Relaxed point defects in SnMg2Te4 (I-4)

Each is one defect in a periodic cell, named by the atoms that it adds and removes. Nearby atoms may have rearranged, and its site needn't be the most stable one. Unless it was free, the lattice is the bulk crystal's, which may come from another functional.

One interstitial Ag atom (AgMg16Sn8Te32), relaxed in r2SCAN+rVV10 with the lattice free:
57
Lattice="-12.5399 0.0002 0.0003 0.0002 -12.5407 0.0001 18.8092 18.8108 12.5418" pbc="T T T"
Te -1.531 -1.665 1.533
Te -4.654 1.599 1.532
Te -7.953 -7.707 1.682
Te -1.647 -7.69 1.662
Te -4.538 -4.916 1.662
Te 1.768 -4.9 1.682
Te -7.923 -1.439 1.695
Te 1.739 1.373 1.695
Mg -6.285 -3.247 3.039
Mg 0.099 3.18 3.039
Ag -3.094 -0.033 3.11
Mg 0.121 -3.225 3.181
Mg -6.305 3.159 3.181
Te -1.686 -4.864 4.525
Te 4.58 -4.894 4.538
Te -4.498 4.799 4.525
Te 1.773 4.827 4.538
Te 1.79 -1.479 4.559
Te 4.565 1.413 4.558
Te -4.726 -1.595 4.687
Te -1.459 1.529 4.688
Mg 0.035 6.239 6.244
Mg 6.319 6.236 6.244
Mg 0.138 -0.094 6.35
Mg 6.217 0.028 6.349
Sn 3.16 3.126 6.257
Sn 9.416 3.14 6.291
Sn -3.062 9.336 6.291
Sn 3.195 9.349 6.257
Te 1.502 1.716 7.998
Te 7.757 1.693 7.991
Te 4.875 4.522 7.951
Te 11.143 4.532 7.967
Te 7.751 7.944 7.967
Te 1.48 7.953 7.951
Te 4.853 10.76 7.998
Te 11.137 10.781 7.991
Mg 3.178 6.238 9.357
Mg 9.446 6.237 9.381
Mg 3.177 12.508 9.382
Mg 9.447 12.508 9.406
Te 7.741 4.541 10.795
Te 13.991 4.548 10.772
Te 4.903 7.928 10.771
Te 11.152 7.933 10.795
Te 7.732 10.81 10.811
Te 13.968 10.831 10.764
Te 4.925 14.184 10.765
Te 11.163 14.206 10.811
Mg 15.778 9.468 12.413
Mg 15.656 15.547 12.414
Sn 12.544 6.207 12.471
Sn 6.349 6.268 12.471
Mg 9.445 9.365 12.518
Sn 6.336 12.525 12.506
Sn 12.558 12.49 12.505
Mg 9.448 15.65 12.518
